Relaxed point defects in ScZnAlO4 (R3m)

Each is one defect in a periodic cell, named by the atoms that it adds and removes. Nearby atoms may have rearranged, and its site needn't be the most stable one. Unless it was free, the lattice is the bulk crystal's, which may come from another functional.

Co in place of one Zn atom (Al9CoO36Sc9Zn8, charge +1, atomic moments summing to 3.9 μB), loosely relaxed in r2SCAN:
63
Lattice="-4.8253 -8.3576 0 4.8253 -8.3576 0 1.6084 -4.6431 8.422" pbc="T T T"
Sc 3.224 -5.591 0.028
Sc 1.602 -2.783 0.011
Sc 1.607 -13.929 0.051
Sc 0.015 -11.141 0.058
Sc 3.218 -11.147 0.052
Sc -1.609 -8.36 0.054
Sc 1.607 -8.362 0.055
Sc 0.001 -5.571 0.073
O -0.019 -13.006 1.058
O -1.623 -10.239 1.054
O 1.612 -10.218 1.069
O -3.244 -7.445 1.056
O 0.001 -7.439 1.069
O 3.25 -7.437 1.055
O -1.616 -4.639 1.069
O 1.645 -4.625 1.055
O 0.017 -1.837 1.058
Al 1.61 -15.785 2.9
O -1.609 -13.948 2.944
O 1.609 -13.943 2.915
Al -0.001 -13.001 2.926
Al 3.22 -13.002 2.927
O -3.233 -11.139 2.95
O 0 -11.144 2.904
O 3.233 -11.136 2.922
Al -1.611 -10.217 2.924
Al 1.609 -10.215 2.934
Al 4.826 -10.218 2.909
O -1.621 -8.351 2.916
O 1.624 -8.349 2.92
Al 0.001 -7.428 2.926
Al 3.22 -7.432 2.903
O 0.006 -5.57 2.891
Al 1.61 -4.645 2.924
O 0.007 -16.719 2.997
O 1.562 -15.778 4.845
O 0.005 -12.994 4.806
O 3.217 -13.005 4.802
O -1.607 -10.204 4.805
O 1.605 -10.211 4.808
O 3.269 -7.46 4.833
O -0.004 -7.429 4.802
O 1.601 -4.649 4.809
O 4.795 -10.181 4.86
Co 0.019 -16.729 5.383
Zn -1.603 -13.909 5.461
Zn 1.607 -13.889 5.5
Zn -3.196 -11.153 5.462
Zn 3.176 -11.167 5.495
Zn -0.004 -11.139 5.489
Zn -1.595 -8.363 5.488
Zn 1.589 -8.365 5.481
Zn -0.005 -5.575 5.477
O 0.022 -16.733 7.292
O 1.61 -19.493 7.405
O 3.214 -16.712 7.429
O -1.595 -13.938 7.405
O 1.609 -13.935 7.441
O 4.816 -13.938 7.425
O 0.002 -11.143 7.442
O 3.215 -11.148 7.439
O 1.606 -8.361 7.426
Sc -3.21 -13.004 8.394

Co in place of one Zn atom (Al9CoO36Sc9Zn8, charge +3, atomic moments summing to 3.8 μB), loosely relaxed in r2SCAN:
63
Lattice="-4.8253 -8.3576 0 4.8253 -8.3576 0 1.6084 -4.6431 8.422" pbc="T T T"
Sc 3.213 -11.143 0.03
Sc 1.608 -8.365 0.031
Sc 3.228 -5.633 0.033
Sc 1.561 -2.747 0.034
Sc 1.607 -13.928 0.058
Sc 0.062 -11.11 0.119
Sc -1.607 -8.361 0.06
Sc -0.002 -5.575 0.121
O -0.047 -13.001 1.036
O -1.631 -10.259 1.036
O 1.684 -4.601 1.029
O 1.626 -10.207 1.084
O -3.298 -7.476 1.069
O 0.012 -7.463 1.074
O 3.283 -7.451 1.069
O -1.63 -4.618 1.074
O 0.015 -1.794 1.071
Al 1.644 -15.767 2.878
O 1.604 -13.943 2.913
Al -0.003 -12.998 2.918
Al 3.221 -12.999 2.926
O 0.008 -11.141 2.886
Al 4.827 -10.255 2.892
Al -1.606 -10.222 2.917
O -1.622 -8.358 2.913
Al 0.005 -7.43 2.925
Al 3.185 -7.411 2.891
O 0.013 -5.567 2.856
Al 1.611 -4.644 2.91
O -1.61 -13.953 2.959
O -3.235 -11.137 2.962
O 3.241 -11.131 2.957
Al 1.617 -10.212 2.957
O 1.634 -8.345 2.957
O 0 -16.718 3.175
O 0.013 -12.99 4.805
O 3.213 -13.013 4.803
O -1.59 -10.212 4.806
O 1.611 -10.214 4.831
O -0.013 -7.429 4.802
O 1.593 -4.654 4.803
O 1.57 -15.807 4.857
O 4.813 -10.164 4.875
O 3.257 -7.463 4.877
Co -0.003 -16.717 5.247
Zn -1.602 -13.871 5.458
Zn 1.605 -13.886 5.515
Zn -3.165 -11.168 5.455
Zn 3.171 -11.183 5.516
Zn 0.005 -11.143 5.525
Zn -1.573 -8.386 5.514
Zn 1.551 -8.381 5.516
Zn -0.009 -5.579 5.47
O -0.001 -16.721 6.997
O 1.603 -19.481 7.389
O 3.202 -16.705 7.445
O 1.611 -13.95 7.446
O -1.591 -13.947 7.39
O 4.806 -13.943 7.41
O 3.221 -11.15 7.449
O 1.607 -8.354 7.449
O -0.001 -11.146 7.471
Sc 1.611 -4.644 8.322

Co in place of one Zn atom (Al9CoO36Sc9Zn8, charge -1, atomic moments summing to 2 μB), loosely relaxed in r2SCAN:
63
Lattice="-4.8253 -8.3576 0 4.8253 -8.3576 0 1.6084 -4.6431 8.422" pbc="T T T"
Sc -1.605 -13.927 0.04
Sc 1.611 -13.93 0.034
Sc -3.218 -11.146 0.044
Sc 3.223 -11.149 0.033
Sc -1.608 -8.356 0.033
Sc 1.61 -8.356 0.035
Sc -0.003 -5.57 0.034
Sc 0.002 -16.716 0.1
Sc 0.009 -11.142 0.083
O 0.03 -13.02 1.071
O -1.609 -10.183 1.069
O 1.625 -10.208 1.058
O -3.19 -7.415 1.058
O -0.003 -7.423 1.058
O 3.195 -7.423 1.053
O -1.605 -4.651 1.06
O 1.581 -4.663 1.063
O -0.007 -1.881 1.056
O 0 -16.718 2.812
Al 1.6 -15.793 2.933
O -1.605 -13.917 2.884
O 1.614 -13.926 2.909
Al 0.005 -13.006 2.927
Al 3.214 -13.002 2.934
O -3.202 -11.151 2.883
O 3.21 -11.151 2.888
O 0.002 -11.145 2.885
Al -1.609 -10.211 2.926
Al 1.612 -10.214 2.919
Al 4.829 -10.212 2.917
O -1.601 -8.358 2.908
O 1.601 -8.362 2.886
Al -0.001 -7.434 2.933
Al 3.224 -7.43 2.916
O -0.003 -5.576 2.925
Al 1.61 -4.644 2.926
O 4.836 -10.228 4.742
O 3.215 -7.414 4.741
O 1.592 -15.797 4.764
O 0.002 -12.994 4.801
O 3.21 -12.994 4.815
O -1.601 -10.22 4.799
O 1.606 -10.218 4.789
O 0.004 -7.441 4.813
O 1.621 -4.638 4.803
Zn -1.595 -13.96 5.47
Zn 1.595 -13.977 5.465
Zn -3.236 -11.118 5.47
Zn 0.006 -11.142 5.468
Zn 3.248 -11.102 5.463
Zn 1.663 -8.353 5.458
Zn -1.655 -8.348 5.463
Zn 0.006 -5.57 5.468
Co -0.063 -16.755 5.765
O 1.616 -19.52 7.432
O 3.223 -16.715 7.427
O -1.619 -13.919 7.432
O 1.611 -13.927 7.428
O 4.835 -13.927 7.429
O 3.203 -11.153 7.421
O 0.002 -11.144 7.415
O 1.596 -8.365 7.415
O 0.02 -16.701 7.589

Co in place of one Zn atom (Al9CoO36Sc9Zn8, charge -3), loosely relaxed in r2SCAN:
63
Lattice="-4.8253 -8.3576 0 4.8253 -8.3576 0 1.6084 -4.6431 8.422" pbc="T T T"
Sc 4.822 -8.368 0.007
Sc 3.226 -11.154 0.147
Sc -1.582 -8.37 0.108
Sc 1.628 -13.918 0.159
Sc -3.219 -11.172 0.17
Sc 1.617 -8.353 0.175
O -0.036 -12.965 0.994
O -1.542 -10.25 1.016
O 1.585 -10.241 1.037
O -3.227 -7.466 1.039
O 3.245 -7.397 1.075
O 0.003 -7.342 1.106
O -1.5 -4.698 1.116
O 1.562 -4.719 1.11
O -0.012 -1.826 1.098
Al 1.589 -15.816 2.84
O 1.588 -13.913 2.75
O -3.19 -11.144 2.824
O -1.585 -8.399 2.789
O 1.588 -8.384 2.829
O -0.019 -16.72 2.877
O -1.591 -13.899 2.903
Al -0.005 -12.992 2.875
O 0.021 -11.164 2.91
O 3.183 -11.172 2.853
Al -1.57 -10.239 2.871
Al 1.593 -10.235 2.895
Al 3.212 -13.029 2.962
Al 4.814 -10.203 2.954
Al -0.012 -7.443 2.967
Al 3.224 -7.421 2.951
O 0.011 -5.585 3.047
Al 1.621 -4.649 2.973
O 1.724 -15.726 4.572
O 4.787 -10.345 4.736
O -1.558 -10.249 4.734
O 3.075 -7.374 4.74
O 0.028 -13.011 4.768
O 3.13 -13.047 4.816
O 1.609 -10.212 4.79
O -0.053 -7.508 4.832
O 1.632 -4.589 4.85
Zn -1.563 -13.981 5.507
Zn 0.009 -11.174 5.47
Zn 3.217 -11.165 5.47
Zn -3.229 -10.973 5.514
Zn 1.642 -8.358 5.523
Zn -0.009 -5.586 5.458
Zn 1.514 -14.063 5.582
Zn -1.716 -8.428 5.582
Co 0.735 -16.446 5.984
O 4.819 -13.937 7.438
O -0.008 -11.16 7.425
O 3.218 -11.183 7.415
O 1.664 -19.541 7.452
O -0.302 -16.781 7.459
O 3.459 -16.817 7.523
O -1.598 -13.932 7.465
O 1.656 -13.719 7.496
O 1.597 -8.344 7.467
Sc 1.578 -15.824 8.098
Sc 0.01 -18.553 8.367
Sc 1.625 -10.222 8.386

Co in place of one Zn atom (Al9CoO36Sc9Zn8, charge -2, atomic moments summing to 1.1 μB), loosely relaxed in r2SCAN:
63
Lattice="-4.8253 -8.3576 0 4.8253 -8.3576 0 1.6084 -4.6431 8.422" pbc="T T T"
Sc -0.001 -0.016 0.001
Sc -1.619 -13.932 0.116
Sc 1.613 -13.915 0.124
Sc 3.209 -11.148 0.125
Sc -1.585 -8.358 0.111
Sc 1.599 -2.816 0.123
Sc 1.613 -8.364 0.154
O -0.005 -12.948 1.02
O -1.559 -10.258 1.012
O 1.558 -10.257 1.031
O -3.225 -7.446 1.032
O 3.257 -7.453 1.091
O 0.002 -7.35 1.097
O -1.546 -4.682 1.089
O 1.538 -4.694 1.114
O -0.006 -1.838 1.089
Al 1.613 -15.814 2.848
O 1.594 -13.924 2.803
O -3.185 -11.156 2.847
O -1.576 -8.402 2.802
O 1.601 -8.387 2.839
O 0.018 -16.725 2.908
O -1.591 -13.92 2.857
Al 0.003 -12.989 2.888
O 0.009 -11.151 2.93
O 3.192 -11.16 2.852
Al -1.582 -10.242 2.883
Al 1.595 -10.236 2.898
Al 3.208 -13.015 2.956
Al 4.829 -10.214 2.961
Al 0.004 -7.44 2.951
Al 3.242 -7.447 2.96
O -0.003 -5.58 3.021
Al 1.613 -4.656 2.973
O 1.789 -15.746 4.615
O 0.009 -12.996 4.764
O 3.145 -13.019 4.821
O 4.817 -10.316 4.758
O -1.601 -10.234 4.766
O 1.617 -10.223 4.796
O -0.007 -7.487 4.813
O 3.149 -7.413 4.76
O 1.648 -4.639 4.846
Zn -1.535 -14.005 5.511
Zn 0.001 -11.158 5.462
Zn -3.244 -11.08 5.51
Zn 3.243 -11.139 5.498
Zn -1.641 -8.416 5.517
Zn 1.652 -8.364 5.499
Zn -0.02 -5.587 5.457
Zn 1.524 -14.009 5.554
Co 0.539 -16.335 5.871
O 3.348 -16.774 7.444
O 4.819 -13.941 7.428
O -0.02 -11.153 7.416
O 3.233 -11.174 7.447
O 1.594 -8.342 7.442
O 1.624 -19.5 7.455
O -0.212 -16.856 7.471
O -1.596 -13.933 7.458
O 1.65 -13.744 7.486
Sc 1.557 -15.801 8.164
Sc 1.617 -10.219 8.395

Co in place of one Zn atom (Al9CoO36Sc9Zn8, atomic moments summing to 2.9 μB), loosely relaxed in r2SCAN:
63
Lattice="-4.8253 -8.3576 0 4.8253 -8.3576 0 1.6084 -4.6431 8.422" pbc="T T T"
Sc -1.608 -13.932 0.024
Sc -3.218 -11.143 0.023
Sc 0.001 -11.144 0.018
Sc 4.824 -8.36 0.01
Sc 1.608 -13.931 0.064
Sc 3.216 -11.142 0.071
Sc -1.609 -8.359 0.064
Sc 1.61 -8.361 0.07
Sc -0.002 -5.573 0.055
O -0.012 -12.995 1.055
O -1.609 -10.23 1.055
O 1.6 -10.22 1.063
O -3.238 -7.443 1.069
O 0 -7.427 1.066
O 3.24 -7.434 1.069
O -1.605 -4.646 1.066
O 1.618 -4.639 1.058
O 0.008 -1.838 1.069
Al 1.613 -15.786 2.93
O -1.607 -13.929 2.917
O 1.607 -13.929 2.893
Al -0.002 -12.998 2.922
Al 3.217 -13.003 2.928
O -3.213 -11.146 2.918
O 0 -11.146 2.912
O 3.217 -11.144 2.893
Al -1.606 -10.221 2.922
Al 1.605 -10.219 2.927
Al 4.828 -10.222 2.931
O -1.607 -8.363 2.894
O 1.61 -8.361 2.893
Al 0 -7.431 2.928
Al 3.214 -7.427 2.931
O 0.003 -5.572 2.901
Al 1.611 -4.644 2.926
O 0.002 -16.717 2.984
O 1.636 -15.773 4.809
O 0.008 -12.999 4.803
O 3.217 -13.001 4.799
O -1.601 -10.212 4.803
O 1.611 -10.216 4.805
O 4.82 -10.242 4.81
O 0.002 -7.431 4.799
O 3.193 -7.422 4.81
O 1.606 -4.647 4.807
Co 0.002 -16.716 5.405
Zn -1.602 -13.924 5.468
Zn 1.611 -13.922 5.484
Zn -3.207 -11.144 5.469
Zn 0.001 -11.145 5.483
Zn 3.211 -11.149 5.484
Zn -1.599 -8.363 5.484
Zn 1.602 -8.362 5.483
Zn -0.002 -5.575 5.474
O 1.616 -19.498 7.422
O -0.002 -16.718 7.403
O 3.226 -16.722 7.432
O -1.6 -13.926 7.421
O 1.608 -13.92 7.432
O 4.817 -13.935 7.428
O 3.212 -11.151 7.434
O -0.005 -11.148 7.436
O 1.6 -8.359 7.434

Co in place of one Zn atom (Al25CoO100Sc25Zn24, charge +2, atomic moments summing to 4.8 μB), relaxed in r2SCAN:
175
Lattice="-8.0421 -4.6431 8.422 0 9.2863 8.422 -8.0421 4.6431 -8.422" pbc="T T T"
O -8.043 4.642 -5.423
O -11.25 2.791 -3.607
O -4.835 2.796 -3.607
O -8.038 8.344 -3.607
O -8.043 2.884 -3.538
O -9.567 5.521 -3.538
O -6.517 5.523 -3.541
Zn -12.877 1.852 -2.954
Zn -3.21 1.852 -2.957
Co -8.041 4.643 -2.99
Zn -8.043 10.223 -2.957
Zn -9.694 1.822 -2.923
Zn -6.39 1.823 -2.93
Zn -11.311 4.623 -2.923
Zn -4.775 4.627 -2.919
Zn -9.659 7.483 -2.93
Zn -6.422 7.48 -2.919
O -8.041 4.643 -1.184
O -12.861 1.86 -1.001
O -9.65 1.856 -0.987
O -6.436 1.855 -0.992
O -3.222 1.86 -1.003
O -11.259 4.643 -0.987
O -4.828 4.648 -0.984
O -9.653 7.427 -0.992
O -6.43 7.424 -0.984
O -8.042 10.208 -1.003
Sc -12.872 -0.005 0.014
Sc -3.213 -0.005 0.015
Sc -14.482 2.783 0.014
Sc -1.602 2.783 0.012
Sc -9.652 11.149 0.015
Sc -6.432 11.149 0.012
Sc -9.66 -0.02 0.053
Sc -6.425 -0.019 0.053
Sc -8.042 2.729 0.08
Sc -11.27 2.779 0.077
Sc -4.816 2.78 0.066
Sc -12.889 5.573 0.053
Sc -9.7 5.6 0.079
Sc -6.386 5.599 0.1
Sc -3.195 5.573 0.054
Sc -11.271 8.374 0.053
Sc -8.042 8.368 0.066
Sc -4.813 8.374 0.054
O -14.508 0.91 1.041
O -1.578 0.911 1.042
O -9.627 3.728 1.034
O -6.455 3.721 1.035
O -8.047 6.478 1.035
O -8.041 12.106 1.042
O -11.283 0.91 1.066
O -8.043 0.921 1.061
O -4.802 0.913 1.065
O -12.895 3.703 1.066
O -3.191 3.701 1.066
O -11.266 6.503 1.062
O -4.814 6.506 1.065
O -9.652 9.313 1.065
O -6.432 9.314 1.066
O -9.656 0.009 2.909
O -6.429 0.009 2.908
Al -14.481 0.926 2.869
Al -11.261 0.936 2.927
Al -8.042 0.929 2.933
Al -4.824 0.936 2.926
Al -1.605 0.926 2.87
O -11.248 2.792 2.88
O -8.043 2.785 2.887
O -4.837 2.792 2.884
Al -12.862 3.708 2.927
Al -9.644 3.718 2.918
Al -6.442 3.717 2.919
Al -3.223 3.708 2.926
O -12.862 5.563 2.91
O -9.651 5.571 2.887
O -6.435 5.571 2.877
O -3.222 5.562 2.909
Al -11.259 6.5 2.934
Al -8.044 6.492 2.919
Al -4.826 6.5 2.936
O -8.042 8.345 2.884
O -11.249 8.357 2.908
O -4.836 8.358 2.909
Al -9.643 9.284 2.926
Al -6.442 9.284 2.926
Al -8.042 12.076 2.869
O -12.898 0.021 2.956
O -3.187 0.02 2.958
O -14.473 2.749 2.956
O -1.611 2.748 2.961
O -9.618 11.159 2.958
O -6.467 11.16 2.961
O -9.659 -1.846 4.801
O -6.425 -1.847 4.8
O -11.269 0.945 4.807
O -8.042 0.938 4.803
O -4.816 0.943 4.807
O -12.858 3.696 4.807
O -9.645 3.717 4.793
O -6.441 3.72 4.792
O -3.227 3.698 4.807
O -14.471 6.487 4.801
O -11.251 6.495 4.803
O -8.04 6.492 4.792
O -4.837 6.494 4.803
O -1.615 6.487 4.801
O -12.854 9.289 4.8
O -9.633 9.287 4.807
O -6.453 9.285 4.807
O -3.232 9.287 4.801
Zn -8.042 -2.78 5.435
Zn -14.471 8.354 5.435
Zn -1.614 8.354 5.436
Zn -9.646 0.009 5.468
Zn -6.439 0.008 5.468
Zn -11.233 2.8 5.493
Zn -8.042 2.793 5.477
Zn -4.852 2.799 5.49
Zn -12.857 5.57 5.467
Zn -9.644 5.568 5.477
Zn -6.442 5.567 5.482
Zn -3.228 5.571 5.468
Zn -11.255 8.349 5.467
Zn -8.044 8.328 5.491
Zn -4.832 8.348 5.468
O -8.042 -2.778 7.39
O -9.649 0.001 7.422
O -6.437 0 7.422
O -11.257 2.787 7.436
O -8.042 2.782 7.429
O -4.828 2.786 7.435
O -12.865 5.572 7.422
O -9.654 5.573 7.429
O -6.43 5.573 7.432
O -3.22 5.574 7.422
O -14.468 8.353 7.389
O -11.26 8.353 7.422
O -8.043 8.354 7.435
O -4.824 8.353 7.422
O -1.617 8.352 7.391
Sc -8.042 0.928 8.479
Sc -9.645 3.717 8.477
Sc -6.439 3.716 8.478
Sc -11.259 6.5 8.479
Sc -8.043 6.494 8.478
Sc -4.825 6.5 8.481
O -8.043 -0.958 9.495
O -9.646 1.852 9.489
O -6.438 1.851 9.49
O -11.261 4.649 9.489
O -8.042 4.642 9.489
O -4.823 4.647 9.489
O -12.893 7.441 9.494
O -9.657 7.427 9.489
O -6.429 7.428 9.489
O -3.192 7.443 9.496
O -8.043 0.911 11.335
Al -9.652 1.85 11.35
Al -6.433 1.85 11.35
O -9.656 3.711 11.334
O -6.429 3.711 11.333
Al -11.266 4.645 11.349
Al -8.043 4.643 11.348
Al -4.82 4.645 11.349
O -11.275 6.509 11.335
O -8.043 6.506 11.333
O -4.811 6.509 11.332
Al -9.656 7.433 11.35
Al -6.429 7.433 11.349
Al -8.042 -0.943 11.353
Al -12.879 7.436 11.353
Al -3.206 7.435 11.353
O -8.043 4.643 13.22
Sc -8.042 4.642 16.786
